Relaxed surfaces of LiMg5Ti12O30 (Amm2)

Miller indices refer to the conventional cell with roughly a = 10.0 Å, b = 11.2 Å, c = 9.7 Å. A slab's termination, or an adsorbate's site, needn't be the most stable one. Unless it was free, the lattice is the bulk crystal's, which may come from another functional.

A (031) slab (3 Li, 15 Mg, 90 O and 36 Ti atoms, net moment 2.5 μB), relaxed in r2SCAN with the first 72 atoms held:
144
Lattice="10.0006 0 0 0 15.6606 0 0 0 23.8579" pbc="T T F"
O 0 2.986 6.238
O 3.044 4.021 6.154
O 6.956 4.021 6.154
O 3.087 9.242 6.164
O 6.913 9.242 6.164
O 3.064 14.456 6.155
O 6.936 14.456 6.155
O 0 8.385 6.353
O 0 13.602 6.358
Mg 5 3.088 6.553
Mg 5 8.297 6.557
Mg 5 13.529 6.556
O 3.616 1.657 6.769
O 6.385 1.657 6.769
Ti 1.768 2.641 6.803
Ti 8.233 2.641 6.803
O 3.617 6.869 6.771
O 6.384 6.869 6.771
Ti 1.802 7.841 6.808
Ti 8.199 7.841 6.808
O 3.623 12.102 6.798
O 6.378 12.102 6.798
Ti 1.811 13.081 6.799
Ti 8.189 13.081 6.799
O 1.398 11.342 7.335
O 8.603 11.342 7.335
O 1.404 0.896 7.39
O 8.597 0.896 7.39
O 1.401 6.16 7.391
O 8.6 6.16 7.391
Ti 3.161 0.096 7.538
Ti 6.839 0.096 7.538
Ti 3.127 5.294 7.538
Ti 6.873 5.294 7.538
Ti 3.164 10.517 7.54
Ti 6.837 10.517 7.54
O 5 4.563 7.926
O 5 9.776 7.95
Mg 0 10.05 7.852
O 5 15.001 7.934
Mg 0 15.261 7.873
Li 0 5.012 7.993
O 1.815 3.625 8.305
O 8.186 3.625 8.305
O 1.799 8.879 8.299
O 8.202 8.879 8.299
O 1.799 14.068 8.304
O 8.202 14.068 8.304
O 3.132 0.305 9.579
O 6.868 0.305 9.579
O 3.114 5.511 9.581
O 6.887 5.511 9.581
O 3.114 10.734 9.587
O 6.887 10.734 9.587
O 0 9.789 9.931
O 0 15.08 9.917
Mg 5 4.445 9.978
O 0 4.578 9.954
Mg 5 9.674 10.001
Mg 5 14.895 9.988
Ti 1.821 3.858 10.207
Ti 8.179 3.858 10.207
Ti 1.821 9.084 10.222
Ti 8.179 9.084 10.222
Ti 1.818 14.287 10.22
Ti 8.182 14.287 10.22
O 3.632 3.083 10.519
O 6.369 3.083 10.519
O 3.632 8.298 10.506
O 6.369 8.298 10.506
O 3.634 13.532 10.508
O 6.367 13.532 10.508
O 1.365 7.448 10.846
O 8.636 7.448 10.846
O 1.375 12.686 10.842
O 8.626 12.686 10.842
O 1.378 2.222 10.856
O 8.623 2.222 10.856
Ti 3.177 1.433 11.058
Ti 6.823 1.433 11.058
Ti 3.158 6.64 11.053
Ti 6.843 6.64 11.053
Ti 3.148 11.869 11.057
Ti 6.852 11.869 11.057
Mg 0 0.869 11.398
O 5 5.904 11.402
Mg 0 6.05 11.39
O 5 11.121 11.419
Li 0 11.35 11.366
O 5 0.651 11.455
O 1.892 5.02 11.799
O 8.109 5.02 11.799
O 1.95 10.209 11.813
O 8.051 10.209 11.813
O 1.854 15.455 11.823
O 8.146 15.455 11.823
O 3.18 1.691 13.011
O 6.82 1.691 13.011
O 3.182 6.918 13.012
O 6.818 6.918 13.012
O 3.2 12.155 13.012
O 6.801 12.155 13.012
Mg 5 5.81 13.419
O 0 5.925 13.444
Mg 5 10.944 13.446
Mg 5 0.501 13.504
O 0 11.121 13.461
O 0 0.804 13.559
Ti 1.809 15.637 13.743
Ti 8.191 15.637 13.743
Ti 1.855 5.227 13.814
Ti 8.145 5.227 13.814
Ti 1.827 10.444 13.778
Ti 8.173 10.444 13.778
O 3.654 4.462 13.929
O 6.346 4.462 13.929
O 3.608 9.651 14.011
O 6.393 9.651 14.011
O 3.577 14.936 14.157
O 6.424 14.936 14.157
O 1.344 14.052 14.403
O 8.656 14.052 14.403
Ti 3.253 2.758 14.451
Ti 6.748 2.758 14.451
Ti 3.19 7.905 14.51
Ti 6.811 7.905 14.51
O 1.381 8.859 14.529
O 8.619 8.859 14.529
Ti 3.181 13.093 14.526
Ti 6.82 13.093 14.526
Li 0 2.464 14.601
O 1.482 3.592 14.567
O 8.518 3.592 14.567
Mg 0 7.437 14.784
Mg 0 12.639 14.758
O 5 7.379 14.946
O 5 12.592 14.943
O 5 2.184 14.964
O 1.951 6.501 15.184
O 8.05 6.501 15.184
O 1.954 11.762 15.192
O 8.046 11.762 15.192
O 2.152 1.219 15.311
O 7.849 1.219 15.311

A (031) slab (3 Li, 15 Mg, 90 O and 36 Ti atoms, net moment 2.5 μB), relaxed in r2SCAN with the first 72 atoms held:
144
Lattice="10.0006 0 0 0 15.6606 0 0 0 23.8579" pbc="T T F"
O 2.067 1.236 6.13
O 7.933 1.236 6.13
O 1.94 6.503 6.164
O 8.061 6.503 6.164
O 1.912 11.72 6.175
O 8.088 11.72 6.175
O 5 2.165 6.384
O 5 7.374 6.363
O 5 12.597 6.372
Li 0 2.334 6.545
Mg 0 7.43 6.557
Mg 0 12.682 6.551
O 1.399 14.094 6.747
O 8.602 14.094 6.747
Ti 3.189 2.681 6.818
Ti 6.812 2.681 6.818
O 1.413 3.629 6.797
O 8.588 3.629 6.797
Ti 3.188 7.887 6.807
Ti 6.813 7.887 6.807
O 1.381 8.856 6.796
O 8.62 8.856 6.796
Ti 3.19 13.121 6.821
Ti 6.811 13.121 6.821
O 3.614 4.421 7.389
O 6.387 4.421 7.389
O 3.6 9.627 7.359
O 6.401 9.627 7.359
O 3.606 14.823 7.41
O 6.394 14.823 7.41
Ti 1.83 0.029 7.507
Ti 8.171 0.029 7.507
Ti 1.836 5.194 7.539
Ti 8.164 5.194 7.539
Ti 1.822 10.438 7.556
Ti 8.179 10.438 7.556
Mg 5 0.487 7.88
O 0 0.698 7.909
Mg 5 5.724 7.889
O 0 5.965 7.943
Mg 5 10.923 7.891
O 0 11.144 7.924
O 3.187 1.672 8.315
O 6.813 1.672 8.315
O 3.209 6.909 8.318
O 6.792 6.909 8.318
O 3.188 12.102 8.312
O 6.813 12.102 8.312
O 1.866 5.018 9.596
O 8.135 5.018 9.596
O 1.899 10.204 9.579
O 8.101 10.204 9.579
O 1.866 15.461 9.589
O 8.135 15.461 9.589
O 5 0.686 9.922
O 5 5.9 9.938
O 5 11.135 9.934
Mg 0 0.883 10.02
Mg 0 6.112 9.996
Li 0 11.413 10.04
Ti 3.173 1.449 10.221
Ti 6.827 1.449 10.221
Ti 3.173 6.668 10.224
Ti 6.827 6.668 10.224
Ti 3.153 11.906 10.229
Ti 6.847 11.906 10.229
O 1.374 2.227 10.521
O 8.627 2.227 10.521
O 1.374 7.448 10.518
O 8.627 7.448 10.518
O 1.38 12.677 10.523
O 8.621 12.677 10.523
O 3.633 3.072 10.844
O 6.368 3.072 10.844
O 3.643 13.524 10.845
O 6.357 13.524 10.845
O 3.633 8.286 10.863
O 6.367 8.286 10.863
Ti 1.805 3.89 11.096
Ti 8.196 3.89 11.096
Ti 1.809 9.125 11.063
Ti 8.192 9.125 11.063
Ti 1.827 14.323 11.064
Ti 8.173 14.323 11.064
Mg 5 4.447 11.402
O 0 4.609 11.377
Mg 5 9.682 11.385
O 0 9.811 11.428
Mg 5 14.912 11.4
O 0 15.084 11.433
O 3.135 0.298 11.798
O 6.866 0.298 11.798
O 3.113 5.499 11.802
O 6.888 5.499 11.802
O 3.107 10.731 11.796
O 6.893 10.731 11.796
O 1.804 3.632 13.034
O 8.197 3.632 13.034
O 1.8 8.87 13.036
O 8.2 8.87 13.036
O 1.813 14.067 13.023
O 8.187 14.067 13.023
O 5 4.552 13.448
Li 0 4.963 13.373
O 5 9.777 13.424
O 5 14.997 13.44
Mg 0 10.05 13.477
Mg 0 15.244 13.456
Ti 3.151 0.085 13.813
Ti 6.85 0.085 13.813
Ti 3.107 5.283 13.798
Ti 6.894 5.283 13.798
Ti 3.152 10.518 13.804
Ti 6.848 10.518 13.804
O 1.395 0.888 13.959
O 8.606 0.888 13.959
O 1.39 6.144 14.034
O 8.61 6.144 14.034
O 1.394 11.331 14.026
O 8.606 11.331 14.026
Ti 1.759 2.638 14.525
Ti 8.242 2.638 14.525
O 3.63 6.866 14.524
O 6.37 6.866 14.524
Ti 1.796 7.876 14.532
Ti 8.204 7.876 14.532
O 3.625 12.099 14.533
O 6.375 12.099 14.533
Ti 1.808 13.089 14.523
Ti 8.192 13.089 14.523
O 3.61 1.652 14.575
O 6.39 1.652 14.575
Mg 5 3.069 14.807
Mg 5 8.291 14.783
Mg 5 13.52 14.799
O 0 8.417 14.98
O 0 13.613 14.96
O 0 2.993 15.102
O 3.046 4.002 15.194
O 6.954 4.002 15.194
O 3.077 9.219 15.196
O 6.924 9.219 15.196
O 3.054 14.445 15.2
O 6.947 14.445 15.2

A (031) slab with F added as an adsorbate (1 F, 3 Li, 15 Mg, 90 O and 36 Ti atoms, net moment 1.8 μB), relaxed in r2SCAN with the first 72 atoms held:
145
Lattice="10.0006 0 0 0 15.6606 0 0 0 23.8579" pbc="T T F"
O 2.067 1.236 6.13
O 7.933 1.236 6.13
O 1.94 6.503 6.164
O 8.061 6.503 6.164
O 1.912 11.72 6.175
O 8.088 11.72 6.175
O 5 2.165 6.384
O 5 7.374 6.363
O 5 12.597 6.372
Li 0 2.334 6.545
Mg 0 7.43 6.557
Mg 0 12.682 6.551
O 1.399 14.094 6.747
O 8.602 14.094 6.747
Ti 3.189 2.681 6.818
Ti 6.812 2.681 6.818
O 1.413 3.629 6.797
O 8.588 3.629 6.797
Ti 3.188 7.887 6.807
Ti 6.813 7.887 6.807
O 1.381 8.856 6.796
O 8.62 8.856 6.796
Ti 3.19 13.121 6.821
Ti 6.811 13.121 6.821
O 3.614 4.421 7.389
O 6.387 4.421 7.389
O 3.6 9.627 7.359
O 6.401 9.627 7.359
O 3.606 14.823 7.41
O 6.394 14.823 7.41
Ti 1.83 0.029 7.507
Ti 8.171 0.029 7.507
Ti 1.836 5.194 7.539
Ti 8.164 5.194 7.539
Ti 1.822 10.438 7.556
Ti 8.179 10.438 7.556
Mg 5 0.487 7.88
O 0 0.698 7.909
Mg 5 5.724 7.889
O 0 5.965 7.943
Mg 5 10.923 7.891
O 0 11.144 7.924
O 3.187 1.672 8.315
O 6.813 1.672 8.315
O 3.209 6.909 8.318
O 6.792 6.909 8.318
O 3.188 12.102 8.312
O 6.813 12.102 8.312
O 1.866 5.018 9.596
O 8.135 5.018 9.596
O 1.899 10.204 9.579
O 8.101 10.204 9.579
O 1.866 15.461 9.589
O 8.135 15.461 9.589
O 5 0.686 9.922
O 5 5.9 9.938
O 5 11.135 9.934
Mg 0 0.883 10.02
Mg 0 6.112 9.996
Li 0 11.413 10.04
Ti 3.173 1.449 10.221
Ti 6.827 1.449 10.221
Ti 3.173 6.668 10.224
Ti 6.827 6.668 10.224
Ti 3.153 11.906 10.229
Ti 6.847 11.906 10.229
O 1.374 2.227 10.521
O 8.627 2.227 10.521
O 1.374 7.448 10.518
O 8.627 7.448 10.518
O 1.38 12.677 10.523
O 8.621 12.677 10.523
O 3.626 3.081 10.842
O 6.383 3.077 10.835
O 6.357 13.524 10.846
O 3.627 8.265 10.906
O 6.367 8.279 10.868
O 3.644 13.518 10.858
Ti 8.191 9.131 11.043
Ti 1.785 3.898 11.061
Ti 8.199 3.89 11.083
Ti 1.788 9.14 11.055
Ti 1.828 14.327 11.057
Ti 8.171 14.325 11.055
Mg 5.039 4.426 11.334
O 0.018 4.62 11.403
Mg 5.004 9.668 11.415
O 0.002 9.822 11.422
Mg 5.002 14.919 11.398
O 9.999 15.082 11.428
O 3.137 0.304 11.797
O 6.861 0.306 11.797
O 3.082 5.487 11.818
O 6.894 5.482 11.82
O 3.111 10.718 11.801
O 6.859 10.731 11.817
O 8.245 3.628 13.043
O 8.196 8.889 13.034
O 1.813 14.094 13.025
O 8.17 14.089 13.028
O 1.852 3.625 13.087
O 1.751 8.887 13.104
O 4.958 4.341 13.385
Li 9.905 4.744 13.35
Mg 9.962 10.157 13.404
O 5.007 15.008 13.444
Mg 9.998 15.249 13.435
O 4.975 9.752 13.515
Ti 3.254 4.836 13.677
Ti 3.187 0.059 13.815
Ti 6.875 0.073 13.806
Ti 7.064 5.331 13.805
Ti 3.187 10.613 13.753
Ti 6.834 10.555 13.809
O 8.616 0.902 13.924
O 1.393 0.888 13.953
O 1.398 11.372 14.016
O 8.578 11.374 13.993
O 8.711 6.144 14.1
O 3.05 6.746 14.312
O 6.376 6.934 14.339
O 3.656 12.179 14.428
Ti 8.221 2.624 14.534
O 1.771 6.296 14.545
Ti 8.132 7.928 14.517
Ti 1.798 13.126 14.523
Ti 8.186 13.117 14.532
O 3.62 1.597 14.637
O 6.444 1.623 14.647
Ti 1.743 2.547 14.602
O 6.362 12.11 14.566
Ti 1.691 8.305 14.764
Mg 5.021 13.562 14.824
Mg 5.074 2.99 14.906
O 9.99 13.643 14.957
O 0.014 2.976 15.125
Mg 5.122 8.389 15.068
O 9.916 8.616 15.076
O 3.081 3.919 15.241
O 6.957 4.033 15.165
O 6.969 9.262 15.247
O 3.045 14.453 15.22
O 6.951 14.459 15.21
O 2.98 9.435 15.306
F 4.242 7.203 16.214

A (031) slab (3 Li, 15 Mg, 90 O and 36 Ti atoms, net moment 0.8 μB), relaxed in r2SCAN with the first 72 atoms held:
144
Lattice="10.0006 0 0 0 15.6606 0 0 0 23.8579" pbc="T T F"
O 2.067 1.236 6.13
O 7.933 1.236 6.13
O 1.94 6.503 6.164
O 8.061 6.503 6.164
O 1.912 11.72 6.175
O 8.088 11.72 6.175
O 5 2.165 6.384
O 5 7.374 6.363
O 5 12.597 6.372
Li 0 2.334 6.545
Mg 0 7.43 6.557
Mg 0 12.682 6.551
O 1.399 14.094 6.747
O 8.602 14.094 6.747
Ti 3.189 2.681 6.818
Ti 6.812 2.681 6.818
O 1.413 3.629 6.797
O 8.588 3.629 6.797
Ti 3.188 7.887 6.807
Ti 6.813 7.887 6.807
O 1.381 8.856 6.796
O 8.62 8.856 6.796
Ti 3.19 13.121 6.821
Ti 6.811 13.121 6.821
O 3.614 4.421 7.389
O 6.387 4.421 7.389
O 3.6 9.627 7.359
O 6.401 9.627 7.359
O 3.606 14.823 7.41
O 6.394 14.823 7.41
Ti 1.83 0.029 7.507
Ti 8.171 0.029 7.507
Ti 1.836 5.194 7.539
Ti 8.164 5.194 7.539
Ti 1.822 10.438 7.556
Ti 8.179 10.438 7.556
Mg 5 0.487 7.88
O 0 0.698 7.909
Mg 5 5.724 7.889
O 0 5.965 7.943
Mg 5 10.923 7.891
O 0 11.144 7.924
O 3.187 1.672 8.315
O 6.813 1.672 8.315
O 3.209 6.909 8.318
O 6.792 6.909 8.318
O 3.188 12.102 8.312
O 6.813 12.102 8.312
O 1.866 5.018 9.596
O 8.135 5.018 9.596
O 1.899 10.204 9.579
O 8.101 10.204 9.579
O 1.866 15.461 9.589
O 8.135 15.461 9.589
O 5 0.686 9.922
O 5 5.9 9.938
O 5 11.135 9.934
Mg 0 0.883 10.02
Mg 0 6.112 9.996
Li 0 11.413 10.04
Ti 3.173 1.449 10.221
Ti 6.827 1.449 10.221
Ti 3.173 6.668 10.224
Ti 6.827 6.668 10.224
Ti 3.153 11.906 10.229
Ti 6.847 11.906 10.229
O 1.374 2.227 10.521
O 8.627 2.227 10.521
O 1.374 7.448 10.518
O 8.627 7.448 10.518
O 1.38 12.677 10.523
O 8.621 12.677 10.523
O 6.375 3.074 10.843
O 3.647 13.515 10.849
O 6.358 13.522 10.849
O 3.625 3.073 10.863
O 3.631 8.276 10.881
O 6.372 8.282 10.863
Ti 1.79 9.134 11.048
Ti 8.203 9.134 11.045
Ti 1.783 3.902 11.072
Ti 8.194 3.892 11.087
Ti 1.826 14.326 11.056
Ti 8.173 14.324 11.055
Mg 5.026 4.435 11.357
O 0.005 4.62 11.398
Mg 5.015 9.668 11.372
Mg 5.003 14.913 11.394
O 0.003 15.08 11.429
O 0.009 9.81 11.452
O 3.132 0.284 11.797
O 6.864 0.297 11.796
O 3.075 5.489 11.821
O 6.88 5.491 11.827
O 3.096 10.729 11.808
O 6.898 10.732 11.802
O 8.219 3.629 13.046
O 8.181 8.857 13.043
O 1.808 14.039 13.021
O 8.185 14.074 13.026
O 1.808 3.666 13.092
O 1.822 8.846 13.08
O 4.954 4.421 13.418
Li 9.89 4.769 13.352
O 5.012 9.775 13.418
Mg 9.995 10.097 13.449
O 5.011 14.983 13.438
Mg 0 15.232 13.441
Ti 3.212 4.927 13.714
Ti 3.205 10.574 13.736
Ti 3.179 0.037 13.8
Ti 6.873 0.061 13.802
Ti 6.972 5.31 13.827
Ti 6.873 10.55 13.785
O 1.397 0.864 13.946
O 8.614 0.89 13.924
O 8.611 11.348 13.992
O 8.634 6.145 14.09
O 1.435 11.274 14.133
O 3.683 12.142 14.396
Ti 8.217 2.614 14.526
O 6.286 6.888 14.475
Ti 8.149 7.91 14.538
Ti 1.817 13.091 14.529
Ti 8.2 13.103 14.529
O 3.632 1.568 14.589
O 6.432 1.614 14.624
Ti 1.74 2.554 14.571
O 1.792 6.248 14.605
O 3.241 6.64 14.635
O 6.388 12.096 14.553
Ti 1.769 8.162 14.697
Mg 5.034 13.536 14.803
Mg 5.043 2.98 14.856
Mg 5.083 8.426 14.854
O 9.967 8.526 15.027
O 0.004 13.612 14.96
O 0.003 2.96 15.117
O 3.076 3.858 15.225
O 6.937 4.014 15.179
O 6.934 9.244 15.224
O 3.044 14.406 15.218
O 6.963 14.442 15.207
O 3.18 9.228 15.264
